Relaxed structures from a DFT study of Fe on Al's site in YAl3N4 (Cm)

They can include metastable forms and reference structures, such as a clean host or a free molecule. Learned potentials proposed many of the starting structures, and made any amorphous part.

A periodic cell (Al26FeN36Y9, charge +2, atomic moments summing to 2.8 μB), relaxed in r2SCAN:
72
Lattice="0 -9.8123 0 9.1326 0 5.0285 -8.6343 -4.9061 5.0669" pbc="T T T"
Y -0.008 -9.815 0.016
N 0.157 -8.186 1.344
N 0.142 -4.907 1.35
N 0.155 -1.633 1.343
Al 1.862 -8.168 2.082
Al 1.861 -4.907 2.063
Al 1.86 -1.647 2.081
Al -1.336 -8.187 2.445
Al -1.358 -4.908 2.426
Al -1.336 -1.631 2.447
Al 4.524 -9.812 2.529
N -1.217 -9.815 3.429
N 4.705 -8.165 3.424
N -1.238 -6.548 3.434
N 4.721 -4.905 3.404
N -1.242 -3.273 3.438
N 4.701 -1.645 3.427
N 1.298 -4.908 3.929
N -4.635 -9.814 3.951
N 1.282 -8.171 3.953
N -4.597 -6.536 3.984
N -4.6 -3.279 3.983
N 1.277 -1.646 3.952
Al 0.408 -6.528 4.39
Al 0.405 -3.291 4.39
Al -5.507 -11.449 4.477
Al 0.395 -9.814 4.453
Al -5.506 -8.178 4.479
Al 6.29 -8.12 4.473
Al -5.505 -4.909 4.499
Al 6.321 -4.907 4.454
Al 6.289 -1.693 4.473
Y -2.713 -9.807 5.03
Y 3.227 -4.91 5.027
Y -8.614 -11.445 5.068
Y -8.615 -8.184 5.066
Y 3.204 -8.167 5.055
Y -2.675 -6.5 5.077
Y -2.681 -3.303 5.08
Y 3.197 -1.653 5.058
N -2.567 -11.467 6.373
N 3.357 -9.815 6.372
N -2.569 -8.147 6.372
N 3.374 -6.53 6.395
N 3.374 -3.291 6.396
N -5.817 -11.448 6.51
N 0.104 -9.811 6.51
N -5.816 -8.178 6.51
N 6.035 -8.182 6.472
N 0.104 -6.501 6.5
N -5.773 -4.908 6.536
N 6.032 -4.908 6.482
N 0.105 -3.314 6.499
N 6.035 -1.634 6.473
N -2.457 -4.904 6.599
Al 5.062 -9.815 7.112
Al 5.084 -6.535 7.13
Al 5.082 -3.281 7.131
Al -0.888 -11.415 7.159
Al -0.89 -8.206 7.157
Fe -0.815 -4.907 7.191
Al -4.064 -11.437 7.486
Al 1.889 -9.813 7.495
Al -4.065 -8.185 7.486
Al 1.937 -6.527 7.533
Al 1.937 -3.288 7.534
N 2.005 -11.456 8.471
N 2.007 -8.171 8.471
N 2.005 -4.908 8.522
N -1.422 -11.447 9.008
N -1.423 -8.177 9.006
N -1.46 -4.905 8.96

A periodic cell (Al26FeN36Y9, charge +3, atomic moments summing to 1.8 μB), relaxed in r2SCAN:
72
Lattice="0 -9.8123 0 9.1326 0 5.0285 -8.6343 -4.9061 5.0669" pbc="T T T"
N 0.187 -8.136 1.317
N 0.149 -4.895 1.315
N 0.183 -1.651 1.318
Al 1.889 -8.198 1.995
Al 1.885 -1.589 1.999
Al 1.836 -4.894 2.095
Al -1.285 -8.066 2.402
Al -1.336 -4.894 2.417
Al -1.289 -1.72 2.405
N -1.151 -9.799 3.348
N -1.192 -6.508 3.448
N 4.706 -4.895 3.426
N -1.191 -3.281 3.448
N 4.663 -8.158 3.484
N 4.664 -1.63 3.483
N 1.143 -11.302 3.932
N -4.716 -9.796 3.944
N 1.139 -8.297 3.933
N -4.611 -6.502 3.969
N 1.308 -4.894 3.98
N -4.613 -3.287 3.97
Fe 0.285 -9.799 4.434
Al 6.317 -4.893 4.429
Al 6.308 -8.16 4.46
Al 0.344 -6.467 4.524
Al -5.514 -4.896 4.462
Al 0.346 -3.321 4.523
Al 6.309 -1.63 4.46
Al -5.471 -11.535 4.603
Al -5.475 -8.061 4.608
Y -2.7 -9.798 5.032
Y 9.116 -9.802 5.021
Y -2.713 -6.484 5.05
Y -2.712 -3.3 5.047
Y 3.122 -11.412 5.055
Y 3.118 -8.185 5.056
Y 3.263 -4.895 5.072
N -0.264 -9.802 6.095
N 3.545 -9.799 6.341
N -2.657 -11.441 6.362
N -2.655 -8.156 6.363
N 3.378 -6.569 6.379
N -2.561 -4.893 6.442
N 3.378 -3.218 6.38
N 6.118 -8.145 6.519
N 0.104 -6.543 6.511
N -5.794 -4.894 6.515
N 6.032 -4.891 6.479
N 0.105 -3.242 6.51
N 6.117 -1.642 6.516
N -5.82 -11.454 6.576
N -5.821 -8.147 6.579
Al 5.24 -9.801 7.043
Al -0.965 -11.52 7.101
Al -0.964 -8.077 7.102
Al 5.083 -6.531 7.123
Al 5.083 -3.251 7.125
Al -0.864 -4.892 7.175
Al -4.077 -11.438 7.546
Al -4.075 -8.163 7.547
Al 1.918 -6.538 7.513
Al 1.917 -3.248 7.512
Al -4.036 -4.893 7.556
Al 2.696 -9.799 7.931
N 2.105 -11.453 8.528
N 2.104 -8.147 8.526
N 1.996 -4.893 8.474
N -1.446 -14.706 9.023
N -1.434 -11.433 8.951
N -1.432 -8.166 8.953
Y 0.508 -11.417 10.029
Y 0.513 -8.183 10.03

A periodic cell (Al26FeN36Y9, charge +2, atomic moments summing to 2.8 μB), relaxed in r2SCAN:
72
Lattice="0 -9.8123 0 9.1326 0 5.0285 -8.6343 -4.9061 5.0669" pbc="T T T"
N 0.178 -8.137 1.301
N 0.15 -4.898 1.299
N 0.173 -1.665 1.288
Al 1.862 -8.18 2.036
Al 1.858 -1.614 2.029
Al 1.836 -4.894 2.088
Al -1.28 -8.072 2.403
Al -1.336 -4.898 2.405
Al -1.282 -1.722 2.399
N -1.166 -9.813 3.328
N -1.2 -6.504 3.436
N 4.705 -4.884 3.416
N -1.199 -3.294 3.43
N 4.667 -8.148 3.47
N 4.666 -1.623 3.47
N 1.169 -11.413 3.917
N -4.714 -9.796 3.932
N 1.16 -8.194 3.947
N -4.608 -6.493 3.969
N 1.308 -4.896 3.963
N -4.604 -3.287 3.972
Fe 0.294 -9.805 4.424
Al 6.311 -8.152 4.446
Al 6.318 -4.886 4.416
Al 6.31 -1.625 4.446
Al 0.37 -6.481 4.494
Al -5.518 -4.889 4.472
Al 0.374 -3.306 4.477
Al -5.466 -11.535 4.602
Al -5.472 -8.058 4.6
Y 3.119 -11.418 5.042
Y -2.692 -9.784 5.029
Y 3.124 -8.175 5.048
Y -2.7 -6.468 5.042
Y -2.698 -3.287 5.044
Y 3.252 -4.891 5.055
N -0.279 -9.771 6.151
N 3.539 -9.799 6.33
N -2.655 -11.427 6.355
N -2.663 -8.136 6.352
N 3.377 -6.555 6.375
N -2.57 -4.877 6.44
N 3.377 -3.224 6.375
N 6.112 -8.14 6.51
N 0.098 -6.521 6.508
N -5.817 -4.893 6.528
N 6.032 -4.89 6.465
N 0.102 -3.241 6.502
N 6.112 -1.644 6.505
N -5.819 -11.447 6.562
N -5.822 -8.153 6.557
Al 5.233 -9.801 7.028
Al -0.941 -11.48 7.077
Al -0.947 -8.095 7.071
Al 5.082 -6.524 7.119
Al 5.081 -3.254 7.118
Al -0.864 -4.881 7.164
Al -4.078 -11.429 7.533
Al -4.082 -8.153 7.53
Al 1.909 -6.529 7.5
Al -4.053 -4.886 7.544
Al 1.908 -3.243 7.499
Al 2.693 -9.794 7.915
N 2.112 -11.449 8.522
N 2.108 -8.139 8.517
N 2 -4.885 8.47
N -1.431 -11.423 8.942
N -1.436 -8.158 8.938
N -1.443 -14.697 9.018
Y 0.51 -11.425 10.018
Y 0.506 -8.19 10.011
Y 0.487 -14.707 10.083

A periodic cell (Al26FeN36Y9, charge -1, atomic moments summing to 3.7 μB), relaxed in r2SCAN:
72
Lattice="0 -9.8123 0 9.1326 0 5.0285 -8.6343 -4.9061 5.0669" pbc="T T T"
Y -0.01 -9.812 0.035
N 0.154 -8.133 1.327
N 0.15 -1.669 1.329
N 0.131 -4.902 1.35
Al 1.852 -8.136 2.086
Al 1.839 -4.901 2.086
Al 1.85 -1.663 2.082
Al -1.35 -8.148 2.42
Al -1.353 -1.652 2.423
Al -1.353 -4.898 2.462
N -1.31 -9.804 3.263
N 4.682 -8.169 3.445
N -1.236 -6.529 3.448
N 4.698 -4.9 3.446
N 4.681 -1.63 3.442
N -1.236 -3.269 3.452
N 1.318 -8.045 3.923
N 1.317 -1.748 3.923
N -4.571 -9.808 4.012
N 7.188 -9.806 3.973
N -4.632 -6.527 3.986
N 7.173 -6.547 3.988
N 1.267 -4.895 3.957
N -4.629 -3.274 3.983
N 7.172 -3.252 3.989
Fe 0.433 -9.807 4.421
Al -5.487 -11.433 4.513
Al -5.487 -8.183 4.512
Al 6.29 -8.171 4.485
Al 0.389 -6.515 4.468
Al -5.526 -4.899 4.503
Al 6.299 -4.901 4.483
Al 0.387 -3.281 4.472
Al 6.288 -1.629 4.485
Y -2.571 -9.807 5.042
Y 3.186 -4.905 5.04
Y -2.709 -13.077 5.072
Y 3.184 -11.438 5.069
Y 3.183 -8.179 5.067
Y -2.712 -6.54 5.075
N -2.561 -11.443 6.416
N 3.367 -9.809 6.434
N -2.561 -8.173 6.417
N 3.345 -6.528 6.398
N -2.578 -4.902 6.423
N 3.349 -3.278 6.397
N -5.8 -11.426 6.532
N -5.802 -8.188 6.532
N 6.002 -8.148 6.491
N 0.095 -6.535 6.546
N -5.833 -4.9 6.539
N 6.013 -4.903 6.512
N 0.096 -3.269 6.55
N 6.001 -1.649 6.491
N 0.096 -9.806 6.767
Al 5.05 -6.533 7.138
Al 5.055 -3.268 7.136
Al -0.868 -11.433 7.194
Al 5.088 -9.804 7.158
Al -0.869 -8.18 7.196
Al -0.874 -4.902 7.173
Al -4.047 -11.434 7.518
Al 1.878 -9.807 7.545
Al -4.048 -8.179 7.518
Al 1.879 -6.535 7.524
Al -4.068 -4.899 7.527
Al 1.882 -3.266 7.523
N 2.047 -11.453 8.516
N 2.047 -8.161 8.515
N 1.989 -4.901 8.512
Y 0.505 -11.426 10.071
Y 0.503 -8.184 10.072

A periodic cell (Al26FeN36Y9, charge -1, atomic moments summing to 3.7 μB), relaxed in r2SCAN:
72
Lattice="0 -9.8123 0 9.1326 0 5.0285 -8.6343 -4.9061 5.0669" pbc="T T T"
Y 0.001 -9.802 0.022
N 0.158 -8.129 1.321
N 0.139 -4.895 1.342
N 0.157 -1.66 1.322
Al 1.854 -8.131 2.086
Al 1.847 -4.894 2.081
Al 1.853 -1.653 2.085
Al -1.346 -8.15 2.411
Al -1.353 -4.893 2.444
Al -1.348 -1.639 2.413
N -1.307 -9.8 3.261
N 4.695 -8.164 3.426
N -1.237 -6.524 3.428
N 4.703 -4.895 3.435
N -1.235 -3.264 3.429
N 4.694 -1.625 3.425
N 1.323 -8.025 3.915
N 1.26 -4.891 3.946
N 1.323 -1.757 3.916
N -4.581 -9.798 3.997
N 7.195 -9.799 3.963
N -4.628 -6.52 3.973
N 7.179 -6.538 3.969
N -4.627 -3.265 3.971
N 7.18 -3.246 3.969
Al -5.488 -11.427 4.499
Fe 0.426 -9.801 4.487
Al -5.489 -8.171 4.5
Al 6.298 -8.163 4.469
Al 0.385 -6.508 4.453
Al -5.523 -4.893 4.491
Al 6.307 -4.892 4.469
Al 0.386 -3.275 4.455
Al 6.296 -1.623 4.469
Y 3.193 -11.422 5.044
Y -2.586 -9.8 5.027
Y 3.192 -8.185 5.045
Y 3.184 -4.893 5.026
Y -2.704 -13.076 5.06
Y -2.703 -6.526 5.061
N -2.56 -11.435 6.404
N 3.371 -9.803 6.422
N -2.56 -8.167 6.404
N 3.346 -6.524 6.386
N -2.572 -4.895 6.413
N 3.348 -3.268 6.384
N -5.802 -11.42 6.515
N -5.802 -8.179 6.516
N 6.001 -8.142 6.475
N 0.097 -6.527 6.537
N -5.829 -4.892 6.527
N 6.013 -4.895 6.495
N 0.095 -3.261 6.539
N 6.001 -1.643 6.475
N 0.109 -9.799 6.742
Al 5.092 -9.798 7.146
Al 5.051 -6.526 7.123
Al 5.053 -3.261 7.121
Al -0.866 -11.425 7.176
Al -0.866 -8.174 7.177
Al -0.868 -4.894 7.162
Al -4.047 -11.428 7.505
Al 1.89 -9.802 7.536
Al -4.047 -8.174 7.505
Al 1.88 -6.53 7.513
Al -4.064 -4.895 7.513
Al 1.881 -3.26 7.509
N 2.045 -11.448 8.504
N 2.045 -8.156 8.505
N 1.995 -4.894 8.499
Y 0.504 -11.418 10.061
Y 0.505 -8.182 10.063

A periodic cell (Al26FeN36Y9, charge -2, atomic moments summing to 2.9 μB), relaxed in r2SCAN:
72
Lattice="0 -9.8123 0 9.1326 0 5.0285 -8.6343 -4.9061 5.0669" pbc="T T T"
Y -0.023 -9.805 0.088
N 0.137 -4.899 1.316
N 0.173 -8.11 1.352
N 0.174 -1.683 1.354
Al 1.879 -8.123 2.111
Al 1.843 -4.897 2.068
Al 1.876 -1.667 2.115
Al -3.761 -9.806 2.215
Al -1.412 -8.095 2.323
Al -1.411 -1.699 2.324
Al -1.336 -4.897 2.445
N -1.79 -9.803 2.884
N 4.707 -8.162 3.39
N -1.233 -6.537 3.434
N 4.734 -4.9 3.428
N -1.233 -3.257 3.434
N 4.709 -1.639 3.389
N 1.407 -7.992 3.946
N 1.237 -4.895 3.928
N -4.622 -6.514 3.964
N -4.624 -3.282 3.96
N 1.394 -1.789 3.955
N -4.468 -9.803 4.12
Al 6.306 -8.144 4.437
Al 6.31 -1.656 4.433
Al -5.435 -11.405 4.495
Fe 0.914 -9.783 4.547
Al -5.436 -8.205 4.499
Al 0.4 -6.526 4.465
Al -5.531 -4.899 4.501
Al 6.333 -4.9 4.468
Al 0.4 -3.266 4.467
Y -2.354 -9.81 5.003
Y 3.167 -4.906 4.98
Y -2.712 -13.074 5.057
Y 3.307 -11.387 5.123
Y 3.313 -8.229 5.13
Y -2.71 -6.541 5.059
N -2.532 -11.434 6.389
N -2.528 -8.184 6.388
N 5.979 -8.018 6.369
N 3.328 -6.484 6.383
N -2.559 -4.903 6.403
N 3.327 -3.318 6.376
N 5.984 -1.781 6.365
N -5.794 -11.42 6.515
N -5.793 -8.188 6.519
N 0.104 -6.532 6.543
N -5.827 -4.897 6.526
N 6.033 -4.898 6.498
N 0.105 -3.273 6.545
N 3.589 -9.812 6.564
N 0.111 -9.813 6.775
Al 5.04 -6.491 7.099
Al 5.038 -3.304 7.094
Al -0.84 -11.435 7.184
Al -0.837 -8.187 7.184
Al -0.857 -4.903 7.165
Al -4.033 -11.42 7.479
Al 1.956 -9.807 7.496
Al -4.029 -8.193 7.479
Al 1.888 -6.524 7.517
Al -4.063 -4.9 7.502
Al 1.888 -3.277 7.514
N 2.088 -11.453 8.494
N 2.088 -8.163 8.494
N 1.966 -4.9 8.54
N -1.428 -14.711 9.029
N -1.418 -11.446 9.024
N -1.414 -8.168 9.024
Y 0.545 -11.431 10.044
Y 0.546 -8.176 10.047

A periodic cell (Al26FeN36Y9, charge +1, atomic moments summing to 3.7 μB), relaxed in r2SCAN:
72
Lattice="0 -9.8123 0 9.1326 0 5.0285 -8.6343 -4.9061 5.0669" pbc="T T T"
N 0.171 -8.128 1.286
N 0.146 -4.896 1.305
N 0.17 -1.661 1.284
Al 1.846 -8.166 2.057
Al 1.835 -4.893 2.089
Al 1.846 -1.62 2.056
Al -1.282 -8.095 2.406
Al -1.336 -4.894 2.417
Al -1.284 -1.692 2.405
N -1.214 -9.801 3.317
N -1.204 -6.506 3.43
N 4.696 -4.894 3.432
N -1.202 -3.281 3.429
N 4.668 -8.159 3.472
N 4.669 -1.628 3.47
N -4.716 -9.799 3.941
N 1.21 -8.149 3.914
N 1.212 -1.636 3.913
N -4.598 -6.498 3.983
N 1.301 -4.893 3.962
N -4.597 -3.288 3.984
Al 6.309 -4.894 4.436
Fe 0.302 -9.8 4.457
Al 6.308 -8.157 4.456
Al 0.382 -6.499 4.476
Al -5.513 -4.894 4.487
Al 0.384 -3.288 4.475
Al 6.309 -1.631 4.455
Al -5.466 -11.534 4.61
Al -5.469 -8.064 4.61
Y 3.127 -11.42 5.048
Y -2.689 -9.798 5.032
Y 3.125 -8.18 5.048
Y -2.681 -6.489 5.056
Y 3.234 -4.895 5.061
Y -2.679 -3.295 5.056
N -0.253 -9.798 6.295
N 3.544 -9.8 6.343
N -2.659 -11.442 6.364
N -2.659 -8.154 6.365
N 3.376 -6.555 6.384
N -2.573 -4.892 6.446
N 3.375 -3.234 6.385
N 6.1 -8.137 6.506
N 0.096 -6.538 6.518
N -5.823 -4.893 6.529
N 6.025 -4.892 6.48
N 0.096 -3.247 6.518
N 6.099 -1.649 6.504
N -5.817 -11.443 6.56
N -5.818 -8.157 6.56
Al 5.237 -9.8 7.043
Al -0.937 -11.444 7.097
Al -0.937 -8.153 7.097
Al 5.082 -6.53 7.127
Al 5.081 -3.255 7.128
Al -0.863 -4.892 7.168
Al -4.079 -11.437 7.538
Al -4.08 -8.163 7.539
Al 1.902 -6.536 7.502
Al -4.062 -4.893 7.543
Al 1.901 -3.252 7.502
Al 2.681 -9.8 7.915
N 2.114 -11.46 8.528
N 2.113 -8.141 8.527
N 2.007 -4.894 8.475
N -1.442 -14.704 9.025
N -1.449 -11.433 8.967
N -1.449 -8.165 8.968
Y 0.504 -11.419 10.019
Y 0.503 -8.185 10.019
Y 0.494 -14.706 10.085

A periodic cell (Al53FeN72Y18, charge -1, atomic moments summing to 3.7 μB), relaxed in r2SCAN:
144
Lattice="-6.4205 -3.2708 -10.0826 -5.9223 -11.4476 0.0128 -11.8446 6.5415 0.0256" pbc="T T T"
Y -18.26 -6.549 -10.054
Y -18.238 -3.292 -10.054
Y -12.294 -1.649 -10.058
Y -24.155 -8.176 -10.043
N -12.181 -13.029 -8.782
N -18.098 1.593 -8.761
N -12.201 -9.786 -8.742
N -18.12 -8.182 -8.703
N -12.194 -6.544 -8.73
N -18.112 -4.923 -8.698
N -9.533 -4.939 -8.654
N -12.158 -3.28 -8.699
N -18.112 -1.654 -8.711
N -9.551 -1.604 -8.669
N -12.198 0.003 -8.725
N -15.463 -9.81 -8.595
N -21.363 -8.179 -8.624
N -9.512 -8.183 -8.614
N -15.447 -6.541 -8.578
N -21.347 -4.883 -8.632
N -15.442 -3.275 -8.582
N -15.423 -0.032 -8.633
Al -10.494 -9.798 -8.003
Al -16.416 -8.175 -7.963
Al -10.488 -6.552 -7.997
Al -22.314 -6.496 -8.01
Al -16.41 -4.916 -7.96
Al -10.433 -3.276 -7.971
Al -16.409 -1.652 -7.971
Al -10.495 0.011 -7.986
Al -16.387 1.589 -8.017
Al -7.777 -4.954 -7.72
Al -7.785 -1.587 -7.73
Al -13.683 -9.795 -7.632
Al -19.609 -8.183 -7.601
Al -13.668 -6.534 -7.614
Al -19.605 -4.913 -7.601
Al -13.658 -3.273 -7.614
Al -19.6 -1.649 -7.61
Al -13.672 -0.009 -7.613
N -7.731 -3.267 -6.895
N -13.575 -11.438 -6.659
N -7.643 -6.55 -6.661
N -13.561 -8.166 -6.631
N -19.496 -6.55 -6.606
N -13.52 -4.898 -6.624
N -19.481 -3.282 -6.616
N -13.522 -1.645 -6.624
N -13.568 1.628 -6.621
N -5.088 -1.481 -6.226
N -16.933 1.48 -6.195
N -11.066 -9.777 -6.135
N -16.984 -8.183 -6.099
N -11.043 -6.534 -6.124
N -16.976 -4.924 -6.094
N -10.96 -3.267 -6.084
Fe -5.939 -3.27 -6.06
N -16.978 -1.676 -6.105
N -11.045 0.003 -6.114
Al -11.952 -11.414 -5.631
Al -11.942 -8.158 -5.612
Al -17.876 -6.552 -5.582
Al -11.897 -4.887 -5.597
Al -17.867 -3.292 -5.585
Al -11.9 -1.649 -5.593
Al -17.87 -0.038 -5.606
Al -11.949 1.63 -5.598
Y -8.949 -3.273 -5.053
Y -9.144 -9.823 -5.041
Y -15.053 -8.185 -5.017
Y -9.118 -6.534 -5.03
Y -15.033 -4.907 -5.031
Y -3.253 -1.65 -5.037
Y -15.041 -1.628 -5.031
Y -9.114 -0.018 -5.026
Y -15.093 1.651 -5.017
N -8.969 -11.453 -3.689
N -8.978 -8.182 -3.699
N -14.89 -6.54 -3.683
N -8.965 -4.901 -3.678
N -14.889 -3.269 -3.687
N -8.957 -1.649 -3.671
N -14.887 0.005 -3.682
N -8.963 1.622 -3.688
N -12.229 -8.175 -3.572
N -6.304 -6.547 -3.563
N -12.221 -4.904 -3.563
N -18.149 -3.277 -3.55
N -12.216 -1.637 -3.56
N -6.301 -0.002 -3.571
N -12.223 1.634 -3.562
N -14.922 3.268 -3.636
N -18.15 -6.55 -3.545
N -6.332 -3.279 -3.16
Al -7.274 -8.175 -2.959
Al -13.184 -6.541 -2.943
Al -19.111 -4.911 -2.921
Al -7.278 -4.89 -2.877
Al -13.184 -3.27 -2.943
Al -7.267 -1.66 -2.87
Al -13.183 0.001 -2.941
Al -7.257 1.623 -2.946
Al -13.209 3.265 -2.933
Al -10.463 -8.178 -2.588
Al -16.376 -6.546 -2.575
Al -10.449 -4.896 -2.578
Al -16.374 -3.275 -2.577
Al -10.444 -1.644 -2.576
Al -16.366 0.003 -2.565
Al -4.53 -0.006 -2.588
Al -10.453 1.63 -2.587
Al -4.553 -3.275 -2.517
N -10.334 -9.809 -1.609
N -10.355 -6.548 -1.598
N -16.257 -4.911 -1.594
N -4.368 -4.948 -1.562
N -10.338 -3.269 -1.573
N -16.234 -1.643 -1.602
N -4.372 -1.603 -1.571
N -10.331 0.007 -1.591
N -10.306 3.265 -1.614
N -7.846 -8.171 -1.091
N -13.754 -6.544 -1.078
N -13.752 -3.278 -1.079
N -13.727 -0.012 -1.072
N -1.89 0.011 -1.088
N -7.808 1.628 -1.072
N -13.746 3.263 -1.058
N -7.895 -4.937 -1.022
N -7.867 -1.608 -1.009
Al -8.72 -9.805 -0.585
Al -14.644 -4.911 -0.569
Al -14.631 -1.635 -0.569
Al -2.78 -1.632 -0.573
Al -8.702 3.258 -0.577
Al -8.752 -6.554 -0.548
Al -8.73 -3.267 -0.533
Al -8.725 0.011 -0.541
Al -14.623 1.617 -0.536
Y -5.903 -8.133 -0.04
Y -11.839 -6.54 0.023
Y -5.929 -4.888 -0.025
Y -5.896 -1.63 0.005
Y -11.807 3.233 -0.013

A periodic cell (Al53FeN72Y18, charge +1, atomic moments summing to 3.7 μB), relaxed in r2SCAN:
144
Lattice="-6.4205 -3.2708 -10.0826 -5.9223 -11.4476 0.0128 -11.8446 6.5415 0.0256" pbc="T T T"
Y -12.333 -8.165 -10.066
Y -12.342 -4.903 -10.067
Y -12.341 -1.635 -10.069
N -12.178 -13.067 -8.747
N -12.193 -9.808 -8.72
N -18.119 -8.178 -8.705
N -12.183 -6.533 -8.72
N -18.116 -4.912 -8.708
N -12.175 -3.268 -8.715
N -18.115 -1.638 -8.711
N -12.186 0.001 -8.724
N -18.097 1.617 -8.737
N -15.445 -9.81 -8.599
N -21.369 -8.177 -8.594
N -9.522 -8.176 -8.615
N -15.442 -6.542 -8.598
N -21.365 -4.903 -8.595
N -9.498 -4.902 -8.599
N -15.443 -3.272 -8.602
N -9.501 -1.634 -8.598
N -15.435 -0.005 -8.605
Al -10.488 -9.809 -7.984
Al -16.412 -8.174 -7.969
Al -22.313 -6.536 -8.009
Al -10.484 -6.544 -7.977
Al -16.41 -4.909 -7.972
Al -10.478 -3.267 -7.98
Al -16.407 -1.639 -7.975
Al -10.487 0.009 -7.979
Al -16.387 1.627 -8.024
Al -7.728 -4.966 -7.668
Al -7.732 -1.573 -7.667
Al -13.68 -9.799 -7.619
Al -19.598 -8.179 -7.597
Al -13.67 -6.536 -7.613
Al -19.597 -4.907 -7.602
Al -13.672 -3.271 -7.619
Al -19.601 -1.647 -7.608
Al -13.666 -0.006 -7.611
N -7.528 -3.271 -6.71
N -13.559 -11.437 -6.619
N -13.551 -8.172 -6.627
N -7.636 -6.552 -6.634
N -19.495 -6.542 -6.611
N -13.538 -4.899 -6.63
N -19.473 -3.273 -6.619
N -13.537 -1.643 -6.632
N -13.569 1.632 -6.624
N -5.179 -1.618 -6.157
N -11.049 -9.806 -6.112
N -16.987 -8.176 -6.103
N -11.049 -6.539 -6.114
N -16.978 -4.913 -6.104
N -11 -3.267 -6.101
N -16.969 -1.642 -6.102
N -11.059 0.008 -6.116
N -17.023 1.618 -6.133
Al -11.964 -11.401 -5.578
Al -11.939 -8.168 -5.597
Al -6.04 -6.589 -5.593
Al -17.873 -6.542 -5.586
Al -11.926 -4.896 -5.599
Al -17.86 -3.28 -5.589
Fe -5.99 -3.271 -5.636
Al -11.925 -1.639 -5.6
Al -11.95 1.639 -5.598
Y -9.119 -9.804 -5.026
Y -15.056 -8.176 -5.02
Y -9.135 -6.544 -5.019
Y -15.043 -4.906 -5.026
Y -9.044 -3.269 -5.047
Y -15.032 -1.643 -5.02
Y -3.232 -1.628 -5.045
Y -9.142 -0.004 -5.025
Y -15.074 1.634 -5.021
N -8.985 -11.45 -3.685
N -8.98 -8.173 -3.677
N -14.902 -6.541 -3.674
N -8.978 -4.883 -3.686
N -14.903 -3.275 -3.673
N -8.98 -1.657 -3.689
N -14.903 0.005 -3.679
N -8.979 1.632 -3.688
N -14.91 3.274 -3.682
N -12.235 -8.175 -3.559
N -6.314 -6.542 -3.576
N -12.231 -4.904 -3.564
N -18.162 -3.272 -3.55
N -12.235 -1.636 -3.565
N -6.313 0.001 -3.572
N -12.235 1.639 -3.561
N -18.16 -6.542 -3.548
N -6.318 -3.269 -3.526
Al -7.277 -8.182 -2.942
Al -13.197 -6.539 -2.936
Al -19.12 -4.909 -2.924
Al -7.276 -4.913 -2.927
Al -13.197 -3.273 -2.936
Al -7.279 -1.626 -2.928
Al -13.194 0.004 -2.94
Al -7.278 1.642 -2.944
Al -13.198 3.273 -2.942
Al -10.469 -8.176 -2.574
Al -16.387 -6.543 -2.569
Al -10.47 -4.9 -2.579
Al -16.389 -3.273 -2.571
Al -4.529 -3.271 -2.57
Al -10.471 -1.644 -2.579
Al -16.381 -0.001 -2.565
Al -4.539 0.004 -2.581
Al -10.464 1.633 -2.58
N -10.341 -9.811 -1.583
N -10.34 -6.537 -1.595
N -16.267 -4.907 -1.583
N -4.418 -4.911 -1.602
N -10.34 -3.272 -1.59
N -16.257 -1.635 -1.589
N -4.418 -1.633 -1.594
N -10.344 -0.005 -1.599
N -10.337 3.269 -1.599
N -7.842 -8.174 -1.073
N -13.762 -6.54 -1.066
N -7.842 -4.908 -1.068
N -13.762 -3.27 -1.068
N -7.847 -1.629 -1.071
N -13.758 0.001 -1.07
N -1.921 0.001 -1.093
N -7.842 1.635 -1.079
N -13.77 3.27 -1.072
Al -8.723 -9.81 -0.567
Al -8.733 -6.538 -0.558
Al -14.648 -4.905 -0.567
Al -8.732 -3.269 -0.557
Al -14.645 -1.634 -0.563
Al -2.801 -1.634 -0.58
Al -8.735 0.004 -0.563
Al -8.724 3.271 -0.575
Al -14.649 1.631 -0.55
Y -5.906 -8.157 -0.008
Y -11.833 -6.541 0.021
Y -17.761 -4.906 0.026
Y -11.836 -3.274 0.023
Y -11.831 -0.007 0.023
Y -11.836 3.251 0
